Relaxed point defects in MgCd4S5 (I-4m2)

Each is one defect in a periodic cell, named by the atoms that it adds and removes. Nearby atoms may have rearranged, and its site needn't be the most stable one. Unless it was free, the lattice is the bulk crystal's, which may come from another functional.

One S vacancy (Cd36Mg9S44, charge +2), relaxed in r2SCAN+rVV10:
89
Lattice="12.3347 0 0 0 12.3347 0 6.1674 6.1674 14.491" pbc="T T T"
Mg 12.336 4.118 0.007
Mg 12.336 12.326 0.006
S 4.122 2.054 1.321
S 8.212 2.053 1.319
S 12.336 2.055 1.311
S 4.128 6.166 1.297
S 8.208 6.167 1.298
S 12.335 6.17 1.334
S 4.129 10.274 1.298
S 8.207 10.274 1.297
S 12.336 10.273 1.332
Cd 10.282 2.056 2.747
Cd 2.054 2.054 2.751
Cd 6.167 2.054 2.804
Cd 2.091 6.2 2.762
Cd 6.167 6.169 2.797
Cd 10.244 6.202 2.764
Cd 2.091 10.244 2.762
Cd 10.245 10.244 2.762
Cd 6.168 10.274 2.797
S 2.109 4.104 4.254
S 6.168 4.11 4.276
S 10.229 4.104 4.255
S 2.036 8.222 4.304
S 6.167 8.221 4.271
S 10.301 8.224 4.305
S 2.11 12.339 4.256
S 6.169 12.332 4.277
S 10.229 12.341 4.254
Cd 12.336 4.606 5.394
Cd 12.336 11.838 5.393
Cd 4.122 8.22 5.738
Cd 8.213 8.222 5.736
Cd 4.146 4.166 5.766
Cd 8.192 4.166 5.765
Cd 12.336 8.222 5.812
Cd 4.146 12.275 5.766
Cd 8.194 12.277 5.764
S 4.132 6.185 7.244
S 8.203 6.186 7.242
S 4.134 10.256 7.244
S 8.205 10.257 7.242
S 4.096 14.388 7.185
S 8.239 14.389 7.186
S 12.336 6.151 7.301
S 12.337 10.293 7.3
Cd 6.168 6.178 8.749
Cd 10.223 6.2 8.72
Cd 14.447 6.199 8.722
Cd 10.224 10.247 8.72
Cd 14.449 10.246 8.721
Cd 6.17 10.266 8.749
Cd 6.168 14.389 8.673
Cd 9.784 14.391 9.092
Cd 14.886 14.391 9.091
S 6.171 8.222 10.217
S 10.284 8.224 10.209
S 14.395 8.222 10.209
S 10.288 12.284 10.23
S 14.388 12.283 10.23
S 6.17 12.354 10.18
S 6.169 16.424 10.18
S 10.287 16.498 10.23
S 14.386 16.497 10.232
Cd 8.226 8.223 11.688
Cd 12.34 8.222 11.683
Cd 16.453 8.224 11.69
Cd 8.192 12.3 11.723
Cd 12.338 12.336 11.735
Cd 16.485 12.3 11.723
Cd 12.336 16.443 11.737
Cd 8.19 16.483 11.722
Cd 16.484 16.483 11.722
S 8.222 6.184 13.188
S 12.335 6.176 13.167
S 16.449 6.184 13.188
S 8.222 10.262 13.187
S 12.335 10.268 13.165
S 16.449 10.263 13.188
S 8.219 14.391 13.151
S 12.334 14.389 13.174
S 16.45 14.391 13.151
Mg 10.285 6.172 14.489
Mg 14.384 6.171 14.488
Mg 10.286 10.269 14.488
Mg 14.384 10.27 14.488
Mg 6.167 14.389 14.487
Mg 10.271 14.388 14.478
Mg 14.398 14.387 14.478

One S vacancy (Cd36Mg9S44, charge -2), relaxed in r2SCAN+rVV10:
89
Lattice="12.3347 0 0 0 12.3347 0 6.1674 6.1674 14.491" pbc="T T T"
Mg 4.111 8.192 0.004
Mg 8.239 8.236 0.027
Mg 8.247 12.327 0.007
S 4.098 2.079 1.328
S 8.261 2.051 1.339
S 12.328 2.066 1.299
S 8.215 6.164 1.335
S 12.33 6.154 1.328
S 4.157 10.269 1.295
S 12.33 10.273 1.314
S 4.038 6.148 1.378
S 8.306 10.295 1.378
Cd 6.174 2.06 2.814
Cd 10.281 6.142 2.844
Cd 6.141 6.164 2.814
Cd 2.08 10.25 2.779
Cd 6.202 10.282 2.812
Cd 10.314 2.046 2.895
Cd 2.031 2.085 2.87
Cd 1.98 6.02 2.943
Cd 10.36 10.397 2.943
S 2.117 12.293 4.227
S 6.101 4.117 4.301
S 10.284 4.119 4.332
S 2.062 8.188 4.264
S 6.174 8.223 4.298
S 10.28 8.24 4.278
S 6.258 12.334 4.293
S 14.112 4.023 4.496
S 10.556 12.407 4.484
Cd 3.989 4.072 5.745
Cd 4.149 12.371 5.74
Cd 8.196 4.08 5.767
Cd 4.099 8.213 5.778
Cd 8.244 8.226 5.788
Cd 12.344 8.203 5.773
Cd 8.358 12.377 5.759
Cd 12.719 12.652 6.178
Cd 11.996 3.702 6.33
S 4.09 6.145 7.242
S 12.339 6.161 7.23
S 4.11 10.285 7.232
S 8.247 10.299 7.243
S 12.33 10.261 7.213
S 8.231 6.164 7.254
S 4.107 14.393 7.255
S 8.205 14.386 7.271
Cd 13.984 14.048 8.158
Cd 10.595 14.772 8.307
Cd 14.351 6.042 8.739
Cd 6.157 6.147 8.706
Cd 10.317 6.202 8.744
Cd 14.359 10.249 8.717
Cd 6.173 10.29 8.698
Cd 10.323 10.412 8.729
Cd 6.148 14.392 8.714
S 10.35 12.611 10.003
S 14.302 16.167 9.989
S 6.173 8.222 10.187
S 14.401 8.155 10.183
S 10.284 8.311 10.192
S 6.182 12.329 10.207
S 14.395 12.335 10.154
S 6.134 16.447 10.221
S 10.239 16.505 10.259
Cd 8.339 12.412 11.544
Cd 16.299 16.369 11.541
Cd 16.418 12.332 11.64
Cd 12.322 12.368 11.593
Cd 12.364 16.42 11.617
Cd 12.346 8.227 11.672
Cd 16.447 8.194 11.671
Cd 8.233 8.254 11.673
Cd 8.196 16.468 11.705
S 16.429 6.092 13.107
S 12.332 10.314 13.147
S 8.242 10.358 13.109
S 8.215 6.209 13.191
S 12.362 6.152 13.159
S 16.444 10.267 13.15
S 8.22 14.383 13.171
S 12.348 14.382 13.187
S 16.435 14.384 13.154
Mg 10.293 6.179 14.488
Mg 18.473 6.164 14.481
Mg 6.182 10.29 14.458
Mg 10.273 10.298 14.481
Mg 14.392 10.278 14.489
Mg 18.49 14.377 14.487

One S vacancy (Cd36Mg9S44, charge -1, atomic moments summing to 0.5 μB), relaxed in r2SCAN+rVV10:
89
Lattice="12.3347 0 0 0 12.3347 0 6.1674 6.1674 14.491" pbc="T T T"
Mg 8.234 4.119 -0.001
Mg 4.103 8.206 0.03
Mg 8.243 8.226 0.043
Mg 8.248 12.32 0.004
S 4.093 2.071 1.322
S 8.258 2.052 1.331
S 12.331 2.062 1.278
S 12.327 6.153 1.329
S 4.125 10.281 1.336
S 12.337 10.28 1.319
S 4.044 6.149 1.384
S 8.239 6.154 1.365
S 8.3 10.294 1.383
Cd 2.029 2.074 2.842
Cd 6.171 2.059 2.8
Cd 6.147 6.161 2.816
Cd 2.053 10.277 2.83
Cd 6.196 10.285 2.815
Cd 10.314 2.054 2.861
Cd 1.981 6.052 2.929
Cd 10.306 6.129 2.879
Cd 10.359 10.375 2.929
S 6.116 4.105 4.304
S 2.053 8.197 4.29
S 6.173 8.224 4.296
S 10.292 8.237 4.299
S 2.068 12.333 4.295
S 6.237 12.344 4.298
S 10.326 4.083 4.375
S 14.159 4.023 4.469
S 10.509 12.412 4.46
Cd 4.147 12.35 5.748
Cd 4.018 4.067 5.753
Cd 8.202 4.1 5.76
Cd 4.108 8.206 5.777
Cd 8.236 8.237 5.782
Cd 12.343 8.204 5.802
Cd 8.325 12.379 5.762
Cd 12.581 12.68 6.127
Cd 12.143 3.673 6.234
S 4.084 6.139 7.242
S 12.321 6.101 7.219
S 8.222 6.172 7.248
S 4.118 10.276 7.236
S 8.252 10.306 7.244
S 12.349 10.315 7.212
S 4.046 14.375 7.265
S 8.259 14.405 7.274
Cd 13.954 14.194 8.252
Cd 10.622 14.636 8.36
Cd 14.347 6.07 8.73
Cd 6.151 6.156 8.706
Cd 10.295 6.2 8.736
Cd 6.181 10.281 8.704
Cd 14.38 10.254 8.724
Cd 10.324 10.379 8.727
Cd 6.147 14.391 8.684
S 10.354 12.564 10.027
S 14.302 16.212 10.015
S 14.361 12.378 10.111
S 6.173 8.22 10.19
S 14.391 8.168 10.181
S 10.294 8.29 10.188
S 6.179 12.34 10.185
S 6.141 16.437 10.195
S 10.278 16.458 10.191
Cd 8.316 12.411 11.558
Cd 12.331 12.368 11.625
Cd 16.406 12.357 11.606
Cd 12.354 16.419 11.644
Cd 16.331 16.369 11.553
Cd 8.236 8.247 11.671
Cd 12.346 8.227 11.686
Cd 16.445 8.199 11.671
Cd 8.221 16.441 11.655
S 16.43 6.096 13.101
S 16.434 10.291 13.121
S 8.24 10.351 13.103
S 12.354 6.148 13.165
S 8.228 6.177 13.152
S 12.334 10.312 13.157
S 8.228 14.39 13.166
S 12.344 14.385 13.207
S 16.432 14.381 13.153
Mg 6.172 10.296 14.441
Mg 6.153 6.155 14.457
Mg 10.282 6.167 14.489
Mg 10.267 10.3 14.483
Mg 18.494 14.382 14.486

One Mg vacancy (Cd36Mg8S45, charge -2), relaxed in r2SCAN+rVV10:
89
Lattice="12.3347 0 0 0 12.3347 0 6.1674 6.1674 14.491" pbc="T T T"
Mg 4.092 4.098 -0.001
Mg 8.234 4.097 0
Mg 12.331 4.062 0.027
Mg 8.236 8.239 0.001
Mg 12.333 8.278 0.026
S 12.333 2.005 1.221
S 12.332 10.335 1.22
S 4.11 2.06 1.335
S 8.217 2.058 1.335
S 4.106 6.17 1.319
S 8.222 6.168 1.32
S 12.332 6.171 1.3
S 4.114 10.28 1.335
S 8.22 10.277 1.337
Cd 10.38 2.047 2.712
Cd 1.946 2.056 2.716
Cd 1.949 10.297 2.711
Cd 10.384 10.29 2.715
Cd 6.163 2.055 2.799
Cd 2.033 6.175 2.809
Cd 6.163 6.168 2.805
Cd 10.296 6.169 2.809
Cd 6.167 10.284 2.799
S 2.066 4.105 4.283
S 6.166 4.116 4.301
S 10.266 4.098 4.282
S 2.065 8.246 4.28
S 6.165 8.222 4.299
S 10.265 8.24 4.282
S 2.065 12.341 4.26
S 6.165 12.337 4.299
S 10.266 12.336 4.26
Cd 12.333 4.118 5.742
Cd 12.334 8.222 5.74
Cd 4.09 12.336 5.746
Cd 8.241 12.335 5.746
Cd 12.332 12.336 5.705
Cd 4.104 4.121 5.774
Cd 8.231 4.119 5.774
Cd 4.101 8.222 5.771
Cd 8.229 8.219 5.773
S 12.333 6.171 7.245
S 4.114 10.286 7.246
S 8.215 10.285 7.245
S 12.331 10.289 7.223
S 4.114 14.388 7.244
S 8.216 14.386 7.244
S 12.332 14.385 7.222
S 4.118 6.172 7.267
S 8.213 6.169 7.268
Cd 14.385 6.17 8.749
Cd 6.164 10.26 8.745
Cd 10.28 10.271 8.718
Cd 14.381 10.272 8.717
Cd 6.165 14.411 8.743
Cd 10.281 14.399 8.717
Cd 14.382 14.4 8.715
Cd 6.165 6.17 8.786
Cd 10.281 6.17 8.75
S 6.166 8.236 10.231
S 10.262 8.236 10.21
S 14.405 8.237 10.209
S 6.167 12.337 10.191
S 10.282 12.336 10.19
S 14.388 12.337 10.189
S 6.167 16.437 10.228
S 10.265 16.436 10.207
S 14.406 16.436 10.207
Cd 12.335 8.206 11.682
Cd 8.221 12.338 11.691
Cd 12.336 12.338 11.684
Cd 16.449 12.337 11.69
Cd 12.337 16.469 11.681
Cd 8.212 8.12 11.779
Cd 16.455 8.12 11.779
Cd 8.215 16.555 11.773
Cd 16.456 16.554 11.775
S 12.331 6.17 13.19
S 8.221 10.284 13.154
S 12.331 10.279 13.17
S 16.441 10.284 13.155
S 8.223 14.392 13.153
S 12.333 14.396 13.17
S 16.442 14.391 13.154
S 8.165 6.169 13.27
S 16.496 6.169 13.27
Mg 10.222 6.169 14.462
Mg 14.439 6.166 14.463
Mg 10.261 14.409 14.489

One Mg vacancy (Cd36Mg8S45, charge -1, atomic moments summing to 0.7 μB), relaxed in r2SCAN+rVV10:
89
Lattice="12.3347 0 0 0 12.3347 0 6.1674 6.1674 14.491" pbc="T T T"
Mg 8.245 0.003 0.007
Mg 4.1 4.104 -0.001
Mg 8.226 4.105 0.001
Mg 12.33 4.084 0.01
Mg 8.229 8.231 0.001
S 12.323 2.018 1.229
S 12.337 10.314 1.227
S 4.11 2.06 1.33
S 8.21 2.065 1.339
S 4.107 6.169 1.32
S 8.222 6.168 1.323
S 12.332 6.173 1.308
S 4.117 10.276 1.33
S 8.216 10.274 1.336
Cd 1.973 2.04 2.723
Cd 10.348 2.046 2.73
Cd 1.986 10.312 2.729
Cd 10.353 10.307 2.726
Cd 6.157 2.058 2.812
Cd 2.041 6.171 2.807
Cd 6.163 6.167 2.806
Cd 10.288 6.17 2.809
Cd 6.165 10.279 2.811
S 2.056 4.095 4.27
S 6.165 4.118 4.301
S 10.274 4.098 4.279
S 6.165 8.219 4.299
S 10.279 8.249 4.269
S 2.054 8.25 4.268
S 2.056 12.342 4.271
S 6.164 12.335 4.3
S 10.275 12.34 4.269
Cd 12.336 4.117 5.749
Cd 12.334 8.225 5.748
Cd 12.332 12.336 5.735
Cd 4.099 4.115 5.766
Cd 8.231 4.115 5.77
Cd 4.098 8.226 5.764
Cd 8.234 8.225 5.762
Cd 4.095 12.338 5.756
Cd 8.238 12.337 5.752
S 12.334 6.172 7.245
S 4.109 10.282 7.246
S 8.219 10.281 7.243
S 12.331 10.281 7.238
S 4.11 14.392 7.246
S 8.218 14.389 7.245
S 12.334 14.393 7.235
S 4.111 6.171 7.252
S 8.222 6.172 7.254
Cd 10.279 6.173 8.743
Cd 14.388 6.172 8.74
Cd 6.166 10.266 8.734
Cd 10.275 10.268 8.725
Cd 14.386 10.27 8.725
Cd 6.166 14.407 8.738
Cd 10.278 14.401 8.722
Cd 14.387 14.406 8.726
Cd 6.166 6.17 8.755
S 6.168 8.228 10.22
S 10.254 8.227 10.222
S 14.412 8.226 10.221
S 6.167 12.335 10.19
S 10.284 12.335 10.189
S 14.385 12.337 10.19
S 6.168 16.447 10.219
S 10.264 16.446 10.212
S 14.413 16.451 10.219
Cd 12.333 8.214 11.682
Cd 8.225 12.331 11.678
Cd 12.336 12.338 11.683
Cd 16.445 12.336 11.679
Cd 12.336 16.462 11.682
Cd 8.198 8.146 11.769
Cd 16.471 8.156 11.762
Cd 8.21 16.521 11.757
Cd 16.472 16.524 11.763
S 12.336 6.17 13.182
S 8.222 10.284 13.159
S 12.331 10.281 13.168
S 16.438 10.288 13.16
S 8.227 14.384 13.151
S 12.333 14.395 13.168
S 16.438 14.388 13.155
S 8.179 6.159 13.26
S 16.475 6.173 13.264
Mg 10.246 6.167 14.479
Mg 6.167 14.418 14.485
Mg 10.268 14.399 14.488

One Cd vacancy (Cd35Mg9S45, charge -2), relaxed in r2SCAN+rVV10:
89
Lattice="12.3347 0 0 0 12.3347 0 6.1674 6.1674 14.491" pbc="T T T"
Mg 4.11 4.105 0.007
Mg 8.222 4.106 0.007
Mg 12.334 4.101 0.016
Mg 4.111 8.231 0.009
Mg 8.224 8.229 0.009
Mg 12.335 8.236 0.017
Mg 4.113 12.336 0.017
Mg 8.224 12.335 0.018
Mg 12.334 12.336 0.033
S 4.099 2.059 1.334
S 8.232 2.059 1.332
S 12.333 2.062 1.331
S 4.109 6.168 1.323
S 8.224 6.167 1.324
S 12.332 6.168 1.316
S 4.102 10.279 1.334
S 8.237 10.277 1.334
S 12.336 10.276 1.331
Cd 6.165 2.03 2.824
Cd 2.045 6.172 2.836
Cd 6.166 6.168 2.824
Cd 10.286 6.169 2.839
Cd 6.17 10.306 2.824
Cd 2.042 1.949 2.895
Cd 10.286 1.948 2.892
Cd 2.045 10.396 2.893
Cd 10.292 10.392 2.895
S 2.044 4.108 4.28
S 6.169 4.108 4.298
S 10.292 4.104 4.281
S 2.044 8.235 4.278
S 6.169 8.228 4.298
S 10.291 8.234 4.28
S 6.174 12.335 4.335
S 1.881 12.339 4.409
S 10.461 12.338 4.407
Cd 3.995 12.336 5.691
Cd 8.354 12.335 5.698
Cd 12.337 3.988 5.832
Cd 4.088 4.087 5.766
Cd 8.251 4.086 5.767
Cd 4.086 8.25 5.765
Cd 8.25 8.248 5.767
Cd 12.337 8.339 5.832
S 12.336 10.45 7.123
S 12.333 14.213 7.122
S 4.106 6.168 7.237
S 8.227 6.167 7.238
S 12.334 6.164 7.199
S 4.107 10.294 7.25
S 8.231 10.292 7.251
S 4.107 14.377 7.251
S 8.231 14.377 7.253
Cd 10.39 10.285 8.631
Cd 14.283 10.287 8.629
Cd 10.39 14.382 8.632
Cd 14.281 14.379 8.628
Cd 6.166 6.166 8.708
Cd 10.306 6.166 8.708
Cd 14.362 6.164 8.708
Cd 6.168 10.286 8.694
Cd 6.168 14.38 8.695
S 6.169 8.224 10.198
S 10.279 8.235 10.185
S 14.395 8.235 10.182
S 6.168 12.333 10.205
S 10.274 12.333 10.181
S 14.398 12.333 10.181
S 6.169 16.443 10.197
S 10.278 16.432 10.186
S 14.395 16.429 10.184
Cd 12.336 12.336 11.639
Cd 8.234 8.225 11.673
Cd 12.339 8.225 11.662
Cd 16.44 8.225 11.673
Cd 8.241 12.337 11.66
Cd 16.431 12.336 11.661
Cd 8.232 16.447 11.674
Cd 12.338 16.445 11.663
Cd 16.44 16.446 11.672
S 8.222 6.168 13.173
S 12.336 6.168 13.169
S 16.448 6.168 13.172
S 8.221 10.283 13.168
S 12.333 10.284 13.165
S 16.447 10.282 13.169
S 8.222 14.389 13.17
S 12.335 14.386 13.166
S 16.448 14.389 13.169

One Cd vacancy (Cd35Mg9S45, charge -1, atomic moments summing to 0.7 μB), relaxed in r2SCAN+rVV10:
89
Lattice="12.3347 0 0 0 12.3347 0 6.1674 6.1674 14.491" pbc="T T T"
Mg 4.106 4.102 0.013
Mg 8.224 4.107 0.011
Mg 12.334 4.104 0.005
Mg 4.11 8.229 0.011
Mg 8.228 8.233 0.016
Mg 12.335 8.233 0.009
Mg 4.111 12.335 0.009
Mg 8.228 12.335 0.013
Mg 12.335 12.336 0.005
S 4.093 2.048 1.346
S 8.231 2.055 1.339
S 12.33 2.056 1.322
S 4.112 6.166 1.325
S 8.222 6.169 1.326
S 12.333 6.168 1.314
S 4.105 10.282 1.338
S 8.244 10.286 1.347
S 12.341 10.282 1.324
Cd 6.165 2.04 2.823
Cd 2.047 6.165 2.822
Cd 6.166 6.168 2.823
Cd 10.284 6.174 2.824
Cd 6.171 10.296 2.822
Cd 2.025 1.971 2.879
Cd 10.291 1.981 2.873
Cd 2.046 10.365 2.873
Cd 10.31 10.368 2.88
S 2.049 4.105 4.282
S 6.168 4.109 4.298
S 10.281 4.113 4.28
S 2.055 8.226 4.276
S 6.17 8.228 4.297
S 10.287 8.234 4.284
S 6.17 12.335 4.331
S 1.922 12.327 4.396
S 10.415 12.349 4.394
Cd 4.025 12.33 5.73
Cd 8.317 12.342 5.735
Cd 12.33 4.023 5.793
Cd 4.097 4.096 5.766
Cd 8.239 4.096 5.769
Cd 4.097 8.238 5.766
Cd 8.241 8.239 5.768
Cd 12.344 8.307 5.792
S 12.347 10.4 7.145
S 12.324 14.26 7.138
S 4.106 6.167 7.239
S 8.226 6.168 7.24
S 12.334 6.165 7.203
S 4.104 14.382 7.249
S 4.116 10.283 7.252
S 8.231 10.288 7.25
S 8.221 14.387 7.257
Cd 14.305 14.361 8.645
Cd 6.165 6.166 8.71
Cd 10.295 6.168 8.709
Cd 14.371 6.162 8.709
Cd 6.172 10.284 8.709
Cd 10.363 10.305 8.65
Cd 14.319 10.289 8.654
Cd 6.161 14.381 8.709
Cd 10.359 14.382 8.653
S 6.171 8.221 10.195
S 10.289 8.241 10.172
S 14.392 8.231 10.178
S 6.168 12.333 10.206
S 10.28 12.34 10.191
S 14.393 12.33 10.191
S 6.166 16.445 10.195
S 10.283 16.436 10.181
S 14.383 16.423 10.171
Cd 8.237 8.23 11.663
Cd 12.339 8.226 11.667
Cd 16.442 8.227 11.667
Cd 8.235 12.338 11.668
Cd 12.336 12.335 11.666
Cd 16.437 12.337 11.671
Cd 8.23 16.444 11.667
Cd 12.337 16.444 11.669
Cd 16.435 16.442 11.664
S 8.229 6.17 13.158
S 12.338 6.168 13.167
S 16.443 6.166 13.158
S 8.225 10.279 13.165
S 12.332 10.276 13.174
S 16.443 10.278 13.167
S 8.225 14.393 13.168
S 12.337 14.393 13.176
S 16.445 14.394 13.168

One interstitial S atom (Cd36Mg9S46, charge -2), loosely relaxed in r2SCAN+rVV10:
91
Lattice="12.3347 0 0 0 12.3347 0 6.1674 6.1674 14.491" pbc="T T T"
Mg 4.113 8.222 0.02
Mg 8.369 8.222 0.106
Mg 12.194 8.222 0.109
S 4.108 2.054 1.319
S 8.206 2.055 1.294
S 12.345 2.056 1.296
S 8.033 5.952 1.28
S 12.525 5.955 1.282
S 4.112 6.158 1.321
S 4.112 10.283 1.324
S 8.031 10.491 1.278
S 12.53 10.491 1.281
S 10.279 8.228 1.495
Cd 2.043 2.055 2.802
Cd 6.173 2.055 2.8
Cd 10.274 2.061 2.751
Cd 2.082 6.136 2.84
Cd 6.142 6.14 2.838
Cd 10.275 6.191 2.832
Cd 2.084 10.309 2.845
Cd 6.142 10.309 2.84
Cd 10.28 10.266 2.827
S 2.091 4.074 4.337
S 6.133 4.077 4.334
S 10.279 4.1 4.264
S 2.045 8.221 4.312
S 6.177 8.223 4.31
S 2.089 12.372 4.34
S 6.132 12.371 4.337
S 10.278 12.353 4.263
S 10.275 8.23 4.691
Cd 8.231 4.1 5.733
Cd 12.327 4.098 5.733
Cd 4.112 8.221 5.738
Cd 8.232 12.345 5.735
Cd 12.323 12.341 5.736
Cd 4.114 4.076 5.836
Cd 4.112 12.371 5.839
Cd 8.17 8.223 5.9
Cd 12.384 8.219 5.897
S 4.112 6.177 7.246
S 4.108 10.267 7.244
S 8.236 14.391 7.236
S 12.317 14.388 7.235
S 8.188 6.096 7.275
S 12.369 6.095 7.277
S 8.185 10.348 7.276
S 12.366 10.344 7.277
S 4.11 14.392 7.347
Cd 10.278 6.092 8.68
Cd 6.153 6.159 8.727
Cd 14.407 6.159 8.727
Cd 6.149 10.281 8.725
Cd 10.274 10.348 8.68
Cd 14.402 10.283 8.726
Cd 10.277 14.388 8.731
Cd 6.214 14.39 8.758
Cd 14.34 14.391 8.756
S 10.276 8.22 10.041
S 6.157 8.221 10.176
S 14.402 8.221 10.175
S 6.219 12.315 10.184
S 14.331 12.317 10.185
S 10.275 12.353 10.225
S 10.28 16.423 10.227
S 6.223 16.462 10.188
S 14.336 16.462 10.189
Cd 8.276 8.223 11.564
Cd 12.28 8.22 11.558
Cd 16.442 12.292 11.578
Cd 16.447 16.481 11.585
Cd 16.447 8.221 11.672
Cd 8.224 12.374 11.735
Cd 12.325 12.372 11.736
Cd 8.229 16.407 11.738
Cd 12.329 16.406 11.738
S 16.455 14.384 12.86
S 8.275 6.217 13.081
S 12.277 6.217 13.079
S 16.444 6.171 13.131
S 8.272 10.229 13.08
S 12.276 10.226 13.078
S 16.442 10.271 13.13
S 8.178 14.39 13.243
S 12.384 14.388 13.243
Mg 6.219 6.228 14.407
Mg 14.333 6.228 14.405
Mg 6.217 10.218 14.407
Mg 14.332 10.216 14.404
Mg 10.275 10.28 14.482
Mg 10.277 18.495 14.485

One interstitial S atom (Cd36Mg9S46, charge -1, atomic moments summing to 0.7 μB), loosely relaxed in r2SCAN+rVV10:
91
Lattice="12.3347 0 0 0 12.3347 0 6.1674 6.1674 14.491" pbc="T T T"
Mg 4.113 8.223 0.013
Mg 8.359 8.218 0.018
Mg 12.202 8.232 0.019
S 4.109 2.055 1.318
S 8.212 2.053 1.304
S 12.342 2.059 1.305
S 8.121 5.999 1.298
S 12.428 6.01 1.298
S 4.108 6.161 1.322
S 4.114 10.283 1.327
S 8.132 10.436 1.311
S 12.435 10.446 1.314
S 10.28 8.219 1.451
Cd 2.05 2.055 2.804
Cd 6.168 2.055 2.803
Cd 10.276 2.06 2.761
Cd 2.061 6.151 2.821
Cd 6.155 6.15 2.822
Cd 2.071 10.299 2.832
Cd 6.158 10.297 2.83
Cd 10.272 6.18 2.91
Cd 10.284 10.268 2.912
S 2.078 4.092 4.312
S 6.145 4.091 4.313
S 10.28 4.086 4.294
S 2.038 8.222 4.299
S 6.181 8.221 4.299
S 2.078 12.359 4.32
S 6.144 12.357 4.317
S 10.278 12.366 4.293
S 10.274 8.236 4.646
Cd 4.11 8.221 5.735
Cd 4.112 4.09 5.806
Cd 8.217 4.099 5.752
Cd 12.344 4.1 5.753
Cd 8.218 12.348 5.756
Cd 12.339 12.347 5.757
Cd 4.112 12.356 5.814
Cd 8.158 8.227 5.899
Cd 12.393 8.226 5.895
S 4.111 6.177 7.236
S 4.108 10.265 7.237
S 8.233 14.392 7.243
S 12.32 14.392 7.242
S 8.203 6.112 7.272
S 12.353 6.113 7.272
S 8.2 10.337 7.278
S 12.35 10.335 7.277
S 4.11 14.393 7.304
Cd 10.277 6.113 8.705
Cd 6.154 6.165 8.717
Cd 14.402 6.169 8.717
Cd 6.151 10.271 8.719
Cd 10.275 10.327 8.712
Cd 14.4 10.273 8.719
Cd 6.193 14.389 8.74
Cd 10.277 14.389 8.732
Cd 14.36 14.391 8.739
S 10.278 8.218 10.105
S 6.163 8.218 10.182
S 14.394 8.22 10.182
S 6.222 12.314 10.168
S 14.33 12.316 10.168
S 10.276 12.352 10.227
S 10.281 16.427 10.226
S 6.224 16.462 10.173
S 14.337 16.463 10.173
Cd 16.443 12.267 11.545
Cd 8.256 8.22 11.609
Cd 12.301 8.216 11.607
Cd 16.447 16.498 11.557
Cd 16.446 8.216 11.663
Cd 8.221 12.366 11.72
Cd 12.33 12.364 11.721
Cd 8.228 16.417 11.719
Cd 12.334 16.414 11.72
S 16.452 14.378 12.821
S 8.253 6.195 13.119
S 12.303 6.192 13.12
S 16.445 6.165 13.13
S 8.251 10.249 13.114
S 12.297 10.246 13.112
S 16.442 10.27 13.125
S 8.185 14.392 13.229
S 12.375 14.39 13.23
Mg 6.19 6.22 14.429
Mg 14.367 6.215 14.43
Mg 6.188 10.228 14.423
Mg 14.36 10.222 14.421
Mg 10.278 6.164 14.487
Mg 10.275 10.278 14.482

One interstitial Mg atom (Cd36Mg10S45, charge +2), relaxed in r2SCAN+rVV10:
91
Lattice="12.3347 0 0 0 12.3347 0 6.1674 6.1674 14.491" pbc="T T T"
Mg 8.233 4.11 0.009
Mg 12.321 4.11 0.008
S 8.231 2.045 1.343
S 12.322 2.045 1.342
S 4.11 2.06 1.292
S 4.111 6.159 1.292
S 8.231 6.175 1.344
S 12.324 6.176 1.342
S 4.114 10.276 1.293
S 8.191 10.277 1.276
S 12.371 10.278 1.275
Cd 10.282 10.277 2.599
Cd 2.075 2.087 2.777
Cd 6.143 2.088 2.778
Cd 10.276 2.107 2.792
Cd 2.077 6.134 2.777
Cd 6.143 6.136 2.779
Cd 10.277 6.115 2.791
Cd 2.076 10.278 2.771
Cd 6.152 10.279 2.771
S 2.098 8.217 4.236
S 6.124 8.218 4.236
S 2.099 12.339 4.236
S 6.123 12.34 4.236
S 2.059 4.111 4.29
S 6.162 4.112 4.289
S 10.278 4.111 4.327
S 10.279 8.3 4.359
S 10.278 12.253 4.359
Cd 4.11 4.111 5.767
Cd 8.195 4.108 5.765
Cd 12.362 4.112 5.766
Cd 8.053 8.049 5.765
Cd 12.504 8.05 5.766
Cd 4.112 8.194 5.764
Mg 10.277 10.277 5.767
Cd 4.111 12.363 5.766
Cd 8.052 12.503 5.765
Cd 12.503 12.505 5.763
S 4.11 6.163 7.242
S 4.11 10.278 7.204
S 8.301 10.276 7.171
S 12.256 10.278 7.169
S 4.11 14.394 7.244
S 8.217 6.12 7.294
S 12.339 6.123 7.296
S 8.218 14.432 7.295
S 12.338 14.433 7.293
Cd 6.134 6.143 8.75
Cd 6.109 10.278 8.742
Cd 14.445 10.279 8.742
Cd 10.277 6.147 8.759
Cd 14.422 6.145 8.752
Cd 6.135 14.413 8.751
Cd 10.279 14.409 8.758
Cd 14.419 14.414 8.751
Cd 10.28 10.277 8.935
S 6.181 8.229 10.175
S 10.282 8.182 10.245
S 14.381 8.231 10.176
S 6.18 12.327 10.175
S 14.38 12.327 10.175
S 10.281 12.373 10.243
S 6.163 16.446 10.226
S 10.282 16.445 10.225
S 14.4 16.446 10.226
Cd 8.203 8.225 11.706
Cd 12.361 8.222 11.708
Cd 16.449 8.236 11.664
Cd 8.203 12.334 11.705
Cd 12.359 12.334 11.706
Cd 16.447 12.324 11.663
Cd 8.223 16.447 11.692
Cd 12.342 16.446 11.693
Cd 16.449 16.446 11.706
S 8.221 6.169 13.165
S 12.335 6.167 13.168
S 16.445 6.186 13.158
S 8.203 10.279 13.176
S 12.351 10.279 13.176
S 16.444 10.28 13.165
S 8.221 14.388 13.165
S 12.335 14.388 13.166
S 16.444 14.371 13.159
Mg 6.167 6.185 14.461
Mg 10.277 6.169 14.473
Mg 14.389 6.184 14.463
Mg 10.277 10.277 14.463
Mg 6.167 14.37 14.46
Mg 10.278 14.384 14.472
Mg 14.388 14.369 14.463
